Relaxed structures from a DFT study of interstitial C at the coincidence interface of RuAl(110) with Si-terminated 3C-SiC(111)

They can include metastable forms and reference structures, such as a clean host or a free molecule. Learned potentials proposed many of the starting structures, and made any amorphous part.

A periodic cell (Al78C81Ru78Si80), relaxed in r2SCAN with the first 66 atoms held:
317
Lattice="-8.9482 8.4365 0 -5.9655 -12.6547 0 -0.5415 -0.1772 22.9711" pbc="T T T"
Si -8.289 -10.577 20.204
Si -5.266 -9.76 20.234
Si -10.53 -8.459 20.198
Si -4.512 -6.818 20.2
Si -12.781 -6.377 20.186
Si -9.772 -5.571 20.23
Si -6.78 -4.674 20.187
Si -14.988 -4.277 20.176
Si -3.815 -3.89 20.176
Si -11.979 -3.455 20.225
Si -9.026 -2.583 20.207
Si -6.049 -1.75 20.206
Si -3.044 -0.958 20.249
Si -11.249 -0.465 20.199
Si -8.294 0.38 20.213
Si -5.274 1.254 20.211
Si -10.504 2.497 20.154
Si -7.533 3.328 20.23
Si -9.776 5.386 20.202
Si -7.515 -7.658 20.253
C -7.003 -9.369 20.807
C -9.242 -7.257 20.842
C -3.278 -5.556 20.793
C -11.516 -5.171 20.834
C -8.513 -4.281 20.769
C -5.529 -3.414 20.829
C -2.553 -2.675 20.818
C -10.742 -2.168 20.755
C -12.961 -0.067 20.777
C -10.011 0.809 20.804
C -7.011 1.589 20.839
C -9.258 3.713 20.79
C -6.299 4.602 20.774
C -8.579 6.693 20.828
C -6.235 -6.356 20.936
C -13.73 -3.068 20.883
C -7.768 -1.312 20.882
C -4.812 -0.457 20.858
C -1.851 0.372 20.894
C -4.04 2.533 20.858
Ru -6.372 -0.106 22.499
Ru -6.388 -4.475 22.636
Ru -15.377 -4.432 22.608
Ru -3.488 -0.151 22.619
Ru -9.481 -8.559 22.699
Ru -6.478 -8.618 22.744
Ru -3.326 -4.41 22.695
Ru -9.369 -4.341 22.678
Ru -9.439 -0.077 22.74
Al -11.008 1.851 22.734
Al -10.937 -6.439 22.801
Ru -12.351 -4.352 22.76
Al -4.968 -2.362 22.795
Al -2.024 -2.256 22.817
Al -10.909 -2.214 22.808
Al -7.884 -2.237 22.832
Al -7.847 1.945 22.787
Ru -6.439 4.141 22.818
Al -7.944 6.161 22.79
Al -7.885 -10.7 22.891
Al -7.975 -6.51 22.857
Al -4.991 -6.472 22.894
Al -13.923 -2.303 22.874
Ru -12.575 -0.149 22.872
Al -4.851 2.02 22.853
Ru -9.382 3.953 22.886
Al -7.368 -4.174 1.83
Al -4.386 -4.194 1.835
Ru -5.878 -2.075 1.835
Al -4.423 0.03 1.85
Ru -8.898 2.192 1.82
Ru -8.881 6.332 1.833
Ru -5.899 -10.533 1.908
Al -10.318 -8.399 1.902
Al -7.413 -8.398 1.859
Ru -11.857 -6.291 1.895
Ru -8.896 -6.258 1.886
Ru -5.914 -6.292 1.928
Al -13.354 -4.192 1.896
Al -10.399 -4.159 1.909
Ru -8.866 -2.073 1.859
Ru -2.932 -2.052 1.861
Ru -11.867 -2.047 1.889
Al -10.328 0.031 1.907
Al -7.372 0.039 1.859
Al -1.39 0.011 1.878
Ru -11.862 2.116 1.905
Ru -5.876 2.14 1.853
Ru -2.892 2.108 1.902
Al -4.467 -8.407 1.987
Al -10.451 4.267 1.953
Al -7.348 4.261 1.986
Al -7.364 -10.52 4.025
Ru -8.861 -8.403 3.981
Ru -5.92 -8.404 4.011
Al -10.366 -6.281 4.005
Al -7.396 -6.277 4.007
Al -4.405 -6.292 4.03
Ru -14.835 -4.192 3.986
Ru -11.872 -4.175 3.996
Ru -8.871 -4.161 3.969
Ru -5.885 -4.167 3.957
Ru -2.94 -4.175 4.004
Al -13.349 -2.061 4.032
Al -10.37 -2.055 4
Al -7.38 -2.057 3.985
Al -4.396 -2.06 4.003
Al -1.419 -2.076 3.995
Ru -5.898 0.042 3.96
Ru -2.896 0.03 3.97
Ru -11.847 0.053 4.025
Ru -8.87 0.059 3.98
Al -4.397 2.142 3.996
Al -10.362 2.158 4.015
Al -7.405 2.158 3.975
Ru -8.894 4.259 4
Ru -5.874 4.257 3.993
Al -7.398 6.357 3.994
Al -7.386 -4.155 6.047
Al -4.369 0.036 6.032
Al -10.362 -8.389 6.067
Al -7.375 -8.396 6.097
Al -4.422 -8.379 6.098
Ru -11.875 -6.267 6.099
Ru -8.863 -6.275 6.098
Ru -5.904 -6.276 6.132
Al -13.363 -4.161 6.1
Al -10.362 -4.158 6.053
Al -4.408 -4.167 6.108
Ru -5.888 -2.058 6.103
Ru -2.884 -2.074 6.144
Ru -11.853 -2.034 6.146
Ru -8.884 -2.037 6.107
Al -1.404 0.037 6.091
Al -10.34 0.075 6.135
Al -7.404 0.058 6.098
Ru -2.891 2.137 6.097
Ru -11.863 2.174 6.143
Ru -8.875 2.173 6.137
Ru -5.903 2.153 6.072
Al -10.37 4.261 6.113
Al -7.388 4.268 6.069
Ru -8.877 6.365 6.142
Ru -5.884 -10.502 6.154
Ru -8.884 -4.138 8.145
Ru -5.811 0.037 8.106
Al -4.414 2.173 8.093
Al -7.387 -10.508 8.231
Ru -8.866 -8.388 8.151
Ru -5.9 -8.346 8.236
Al -10.348 -6.261 8.154
Ru -14.849 -4.196 8.231
Ru -5.943 -4.196 8.186
Ru -11.838 -4.143 8.166
Al -4.379 -2.107 8.223
Al -10.372 -1.991 8.239
Al -7.398 -2.034 8.174
Ru -2.903 0.003 8.208
Ru -11.898 0.127 8.222
Al -7.324 2.182 8.226
Ru -8.848 4.296 8.24
Ru -5.904 4.305 8.155
Al -7.411 -6.281 8.262
Al -4.433 -6.249 8.274
Ru -2.897 -4.162 8.269
Al -1.402 -2.068 8.328
Al -13.33 -2.037 8.271
Ru -8.843 0.124 8.297
Al -10.363 2.196 8.279
Al -7.382 6.413 8.276
Al -10.368 -8.327 10.105
Al -4.527 -4.178 10.142
Al -7.433 -8.466 10.184
Al -13.265 -4.097 10.177
Al -10.304 -4.052 10.182
Al -7.517 -4.123 10.189
Al -6.95 0.088 10.189
Al -1.472 0.076 10.246
Al -10.25 4.267 10.217
Al -7.322 4.32 10.204
Al -4.467 -8.396 10.274
Ru -5.923 -2.113 10.286
Ru -8.877 -1.882 10.335
Al -4.34 -0.103 10.252
Al -10.651 0.186 10.258
Ru -2.981 2.137 10.323
Ru -5.676 2.177 10.34
Ru -5.881 -10.507 10.358
Ru -11.81 -6.247 10.356
Ru -9.011 -6.242 10.364
Ru -11.83 -2.05 10.446
Ru -8.814 2.138 10.44
Ru -11.982 2.305 10.672
Ru -6.079 -6.263 10.815
Ru -8.822 6.566 10.786
Ru -2.902 -2.297 10.864
C -8.764 0.085 10.876
Si -10.426 2.398 12.548
Si -8.315 -10.553 12.599
Si -5.382 -9.779 12.586
Si -7.61 -7.594 12.648
Si -4.53 -6.839 12.614
Si -12.746 -6.411 12.555
Si -9.759 -5.53 12.569
Si -15.018 -4.212 12.626
Si -12.01 -3.312 12.608
Si -9.021 -2.545 12.641
Si -6.065 -1.68 12.61
Si -5.366 1.305 12.618
Si -7.634 3.219 12.581
Si -10.591 -8.542 12.659
Si -6.793 -4.64 12.679
Si -3.858 -3.798 12.651
Si -3.128 -0.788 12.715
Si -11.356 -0.597 12.655
Si -8.368 0.317 12.739
Si -9.819 5.424 12.664
C -3.291 -5.527 13.142
C -6.303 -6.366 13.205
C -11.521 -5.081 13.185
C -2.594 -2.536 13.219
C -6.368 4.541 13.244
C -8.531 6.701 13.175
C -7.089 -9.29 13.286
C -9.34 -7.235 13.277
C -8.533 -4.259 13.281
C -5.554 -3.396 13.307
C -13.762 -3.001 13.302
C -4.845 -0.4 13.303
C -13.067 -0.085 13.284
C -1.829 0.411 13.292
C -10.096 0.723 13.319
C -7.111 1.59 13.329
C -9.329 3.742 13.285
C -10.736 -2.187 13.393
C -7.771 -1.321 13.366
C -4.079 2.482 13.355
Si -3.308 -5.553 15.114
Si -11.527 -5.107 15.117
Si -6.331 4.573 15.142
Si -8.546 6.694 15.133
Si -7.072 -9.31 15.172
Si -9.307 -7.227 15.173
Si -6.298 -6.382 15.157
Si -8.54 -4.262 15.169
Si -5.562 -3.411 15.182
Si -13.768 -2.998 15.173
Si -2.603 -2.56 15.164
Si -10.764 -2.168 15.226
Si -7.785 -1.316 15.216
Si -4.831 -0.428 15.186
Si -13.038 -0.068 15.167
Si -1.834 0.398 15.18
Si -10.058 0.764 15.186
Si -7.071 1.63 15.193
Si -4.071 2.489 15.212
Si -9.308 3.739 15.161
C -5.042 -5.125 15.744
C -11.048 4.172 15.747
C -6.553 -11.004 15.798
C -8.789 -8.9 15.83
C -5.811 -8.065 15.797
C -11.047 -6.802 15.763
C -8.034 -5.966 15.773
C -13.27 -4.705 15.759
C -10.275 -3.874 15.814
C -7.284 -3.016 15.822
C -4.317 -2.138 15.789
C -12.517 -1.749 15.81
C -1.334 -1.318 15.762
C -9.521 -0.904 15.837
C -6.549 -0.045 15.844
C -3.56 0.795 15.83
C -11.791 1.205 15.775
C -8.811 2.05 15.795
C -5.819 2.898 15.805
C -8.06 5.005 15.768
Si -6.548 -11.004 17.686
Si -8.784 -8.894 17.711
Si -5.797 -8.072 17.7
Si -11.036 -6.802 17.668
Si -8.031 -5.968 17.686
Si -5.046 -5.127 17.657
Si -13.262 -4.698 17.664
Si -10.274 -3.863 17.703
Si -7.287 -3.008 17.697
Si -4.313 -2.155 17.688
Si -12.507 -1.745 17.695
Si -1.332 -1.327 17.68
Si -9.525 -0.894 17.701
Si -6.545 -0.037 17.715
Si -3.56 0.798 17.71
Si -11.774 1.203 17.67
Si -8.787 2.05 17.681
Si -5.805 2.912 17.687
Si -11.036 4.163 17.659
Si -8.048 4.998 17.673
C -8.278 -10.598 18.325
C -5.288 -9.773 18.321
C -10.523 -8.48 18.297
C -7.516 -7.639 18.34
C -4.553 -6.805 18.304
C -12.778 -6.385 18.29
C -9.772 -5.559 18.317
C -6.772 -4.709 18.294
C -15.007 -4.27 18.29
C -3.817 -3.854 18.277
C -12.018 -3.449 18.311
C -9.011 -2.59 18.317
C -6.039 -1.737 18.323
C -3.064 -0.904 18.338
C -11.258 -0.478 18.294
C -8.28 0.365 18.325
C -5.287 1.227 18.329
C -10.527 2.469 18.27
C -7.537 3.304 18.31
C -9.782 5.417 18.288

A periodic cell (Al78C81Ru78Si80), relaxed in r2SCAN with the first 66 atoms held:
317
Lattice="-8.9482 8.4365 0 -5.9655 -12.6547 0 -0.5415 -0.1772 22.9711" pbc="T T T"
Si -8.289 -10.577 20.204
Si -5.266 -9.76 20.234
Si -10.53 -8.459 20.198
Si -4.512 -6.818 20.2
Si -12.781 -6.377 20.186
Si -9.772 -5.571 20.23
Si -6.78 -4.674 20.187
Si -14.988 -4.277 20.176
Si -3.815 -3.89 20.176
Si -11.979 -3.455 20.225
Si -9.026 -2.583 20.207
Si -6.049 -1.75 20.206
Si -3.044 -0.958 20.249
Si -11.249 -0.465 20.199
Si -8.294 0.38 20.213
Si -5.274 1.254 20.211
Si -10.504 2.497 20.154
Si -7.533 3.328 20.23
Si -9.776 5.386 20.202
Si -7.515 -7.658 20.253
C -7.003 -9.369 20.807
C -9.242 -7.257 20.842
C -3.278 -5.556 20.793
C -11.516 -5.171 20.834
C -8.513 -4.281 20.769
C -5.529 -3.414 20.829
C -2.553 -2.675 20.818
C -10.742 -2.168 20.755
C -12.961 -0.067 20.777
C -10.011 0.809 20.804
C -7.011 1.589 20.839
C -9.258 3.713 20.79
C -6.299 4.602 20.774
C -8.579 6.693 20.828
C -6.235 -6.356 20.936
C -13.73 -3.068 20.883
C -7.768 -1.312 20.882
C -4.812 -0.457 20.858
C -1.851 0.372 20.894
C -4.04 2.533 20.858
Ru -6.372 -0.106 22.499
Ru -6.388 -4.475 22.636
Ru -15.377 -4.432 22.608
Ru -3.488 -0.151 22.619
Ru -9.481 -8.559 22.699
Ru -6.478 -8.618 22.744
Ru -3.326 -4.41 22.695
Ru -9.369 -4.341 22.678
Ru -9.439 -0.077 22.74
Al -11.008 1.851 22.734
Al -10.937 -6.439 22.801
Ru -12.351 -4.352 22.76
Al -4.968 -2.362 22.795
Al -2.024 -2.256 22.817
Al -10.909 -2.214 22.808
Al -7.884 -2.237 22.832
Al -7.847 1.945 22.787
Ru -6.439 4.141 22.818
Al -7.944 6.161 22.79
Al -7.885 -10.7 22.891
Al -7.975 -6.51 22.857
Al -4.991 -6.472 22.894
Al -13.923 -2.303 22.874
Ru -12.575 -0.149 22.872
Al -4.851 2.02 22.853
Ru -9.382 3.953 22.886
Al -7.361 -4.172 1.822
Al -4.378 -4.192 1.829
Ru -5.871 -2.071 1.829
Al -4.411 0.032 1.843
Ru -8.89 2.194 1.817
Ru -8.879 6.334 1.829
Ru -5.897 -10.535 1.905
Al -10.314 -8.398 1.899
Al -7.407 -8.398 1.856
Ru -11.854 -6.291 1.887
Ru -8.891 -6.257 1.878
Ru -5.908 -6.29 1.92
Al -13.352 -4.191 1.893
Al -10.396 -4.158 1.902
Ru -8.862 -2.073 1.851
Ru -11.864 -2.047 1.881
Ru -2.925 -2.049 1.857
Al -10.319 0.032 1.896
Al -7.364 0.039 1.851
Al -1.388 0.013 1.882
Ru -11.853 2.119 1.893
Ru -5.871 2.141 1.85
Ru -2.888 2.11 1.9
Al -10.44 4.269 1.946
Al -4.468 -8.408 1.976
Al -7.343 4.262 1.983
Ru -5.869 -4.161 3.942
Ru -5.877 0.049 3.947
Al -7.356 -10.517 4.021
Ru -8.852 -8.401 3.973
Ru -5.906 -8.401 4.004
Al -10.365 -6.28 3.982
Al -7.384 -6.274 3.984
Al -4.377 -6.285 4.007
Ru -14.828 -4.188 3.986
Ru -11.865 -4.174 3.987
Ru -8.862 -4.157 3.951
Ru -2.918 -4.17 3.989
Al -13.339 -2.06 4.02
Al -10.365 -2.053 3.981
Al -7.366 -2.051 3.964
Al -4.375 -2.055 3.989
Al -1.405 -2.069 3.988
Ru -2.89 0.039 3.978
Ru -11.838 0.055 3.996
Ru -8.856 0.061 3.963
Al -4.388 2.149 3.996
Al -10.344 2.159 3.999
Al -7.394 2.159 3.974
Ru -8.881 4.261 3.995
Ru -5.867 4.256 3.987
Al -7.398 6.36 3.973
Al -10.348 -4.157 6.038
Al -7.369 -4.151 6.018
Ru -5.864 -10.502 6.139
Al -10.353 -8.384 6.061
Al -7.368 -8.391 6.082
Al -4.37 -8.377 6.077
Ru -11.883 -6.266 6.064
Ru -8.855 -6.268 6.051
Ru -5.862 -6.272 6.08
Al -13.348 -4.156 6.1
Al -4.366 -4.154 6.08
Ru -2.86 -2.057 6.131
Ru -11.836 -2.04 6.13
Ru -8.872 -2.037 6.07
Ru -5.865 -2.047 6.067
Al -4.369 0.047 6.057
Al -1.39 0.046 6.103
Al -10.347 0.069 6.084
Al -7.368 0.063 6.062
Ru -2.88 2.145 6.098
Ru -11.822 2.183 6.123
Ru -8.864 2.18 6.139
Ru -5.894 2.161 6.076
Al -10.348 4.276 6.105
Al -7.372 4.266 6.07
Ru -8.856 6.371 6.138
Ru -8.863 -8.369 8.146
Al -10.377 -6.267 8.057
Al -7.362 -6.27 8.113
Ru -5.891 -4.161 8.122
Ru -8.856 -4.149 8.113
Al -7.384 -2.025 8.105
Ru -5.833 0.05 8.137
Al -4.401 2.17 8.095
Al -7.367 -10.528 8.215
Ru -5.853 -8.361 8.167
Al -4.371 -6.246 8.209
Ru -14.82 -4.198 8.237
Ru -11.805 -4.143 8.154
Ru -2.854 -4.137 8.239
Al -4.358 -2.076 8.189
Al -10.34 -1.996 8.234
Ru -2.891 0.01 8.228
Ru -11.838 0.12 8.213
Ru -8.849 0.103 8.184
Al -7.331 2.18 8.245
Ru -8.82 4.309 8.236
Ru -5.886 4.297 8.166
Al -1.377 -2.057 8.335
Al -13.291 -2.039 8.257
Al -10.333 2.198 8.311
Al -7.344 6.417 8.287
Al -7.349 -8.611 10.108
Al -10.345 -8.345 10.136
Al -7.415 -4.078 10.138
Al -4.462 -4.101 10.105
Al -4.414 -8.386 10.238
Ru -8.958 -6.184 10.231
Al -13.199 -4.098 10.174
Al -10.277 -3.968 10.181
Ru -5.937 -2.034 10.221
Al -10.377 0.131 10.223
Al -7.24 0.117 10.173
Al -10.225 4.229 10.216
Al -7.296 4.309 10.219
Ru -8.775 -1.979 10.315
Al -4.389 -0.09 10.267
Al -1.451 0.074 10.254
Ru -5.664 2.14 10.337
Ru -2.986 2.122 10.34
Ru -5.833 -10.527 10.35
Ru -11.711 -6.229 10.359
Ru -5.977 -6.201 10.383
Ru -11.795 -1.995 10.445
Ru -8.733 2.117 10.516
Ru -11.939 2.271 10.559
Ru -2.858 -2.276 10.85
Ru -8.773 6.561 10.783
C -7.566 -6.964 11.231
Si -12.734 -6.413 12.546
Si -10.468 2.398 12.521
Si -8.326 -10.556 12.627
Si -5.386 -9.775 12.591
Si -4.668 -6.805 12.594
Si -9.777 -5.597 12.576
Si -15.017 -4.217 12.632
Si -3.864 -3.796 12.649
Si -12.012 -3.318 12.614
Si -9.056 -2.578 12.622
Si -6.085 -1.695 12.567
Si -11.353 -0.59 12.626
Si -8.355 0.453 12.645
Si -5.368 1.302 12.636
Si -7.639 3.225 12.607
Si -10.581 -8.554 12.713
Si -6.751 -4.743 12.677
Si -3.134 -0.791 12.712
Si -9.819 5.423 12.659
Si -7.614 -7.617 12.934
C -3.34 -5.533 13.127
C -11.526 -5.088 13.196
C -8.53 -4.301 13.239
C -2.597 -2.537 13.21
C -8.531 6.697 13.171
C -7.085 -9.327 13.348
C -5.57 -3.407 13.283
C -13.765 -3.003 13.302
C -7.812 -1.28 13.257
C -4.86 -0.418 13.289
C -13.079 -0.065 13.255
C -1.833 0.402 13.296
C -10.103 0.733 13.285
C -9.351 3.739 13.284
C -6.369 4.546 13.255
C -9.373 -7.259 13.386
C -10.749 -2.186 13.392
C -7.082 1.625 13.377
C -4.082 2.463 13.386
C -6.313 -6.384 13.459
Si -3.336 -5.552 15.107
Si -11.534 -5.111 15.127
Si -8.549 6.688 15.132
Si -7.068 -9.333 15.226
Si -9.337 -7.232 15.244
Si -8.547 -4.283 15.155
Si -5.572 -3.418 15.167
Si -13.773 -3.002 15.176
Si -2.608 -2.565 15.162
Si -10.777 -2.171 15.222
Si -7.813 -1.3 15.158
Si -4.841 -0.439 15.177
Si -13.051 -0.062 15.153
Si -1.839 0.388 15.187
Si -10.065 0.766 15.164
Si -7.07 1.637 15.215
Si -4.076 2.479 15.238
Si -9.325 3.736 15.159
Si -6.34 4.572 15.158
Si -6.311 -6.383 15.284
C -11.062 4.168 15.745
C -6.555 -11.026 15.821
C -11.074 -6.8 15.802
C -8.066 -5.965 15.841
C -5.045 -5.107 15.796
C -13.277 -4.708 15.762
C -10.279 -3.875 15.808
C -7.303 -3.005 15.781
C -4.325 -2.144 15.782
C -12.526 -1.747 15.805
C -1.338 -1.327 15.762
C -9.533 -0.901 15.82
C -6.562 -0.054 15.828
C -3.568 0.781 15.835
C -11.798 1.207 15.763
C -8.821 2.048 15.794
C -5.82 2.902 15.828
C -8.072 4.999 15.771
C -8.795 -8.913 15.864
C -5.81 -8.087 15.854
Si -6.55 -11.015 17.7
Si -8.787 -8.899 17.733
Si -5.795 -8.084 17.728
Si -11.052 -6.8 17.69
Si -8.048 -5.961 17.718
Si -5.044 -5.115 17.678
Si -13.268 -4.7 17.666
Si -10.277 -3.863 17.7
Si -7.296 -3.003 17.676
Si -4.317 -2.158 17.684
Si -12.512 -1.745 17.692
Si -1.336 -1.333 17.681
Si -9.529 -0.893 17.69
Si -6.553 -0.044 17.706
Si -3.565 0.79 17.713
Si -11.779 1.203 17.662
Si -8.795 2.048 17.678
Si -5.809 2.913 17.699
Si -11.043 4.161 17.657
Si -8.056 4.995 17.675
C -8.282 -10.606 18.333
C -5.288 -9.785 18.337
C -10.528 -8.48 18.311
C -4.554 -6.804 18.313
C -12.791 -6.386 18.299
C -9.787 -5.556 18.336
C -6.779 -4.7 18.3
C -15.011 -4.279 18.297
C -3.815 -3.848 18.29
C -12.022 -3.449 18.309
C -9.015 -2.589 18.311
C -6.045 -1.74 18.318
C -3.068 -0.909 18.339
C -11.261 -0.478 18.29
C -8.284 0.363 18.321
C -5.293 1.222 18.328
C -10.532 2.468 18.27
C -7.543 3.302 18.313
C -9.787 5.412 18.289
C -7.519 -7.64 18.357
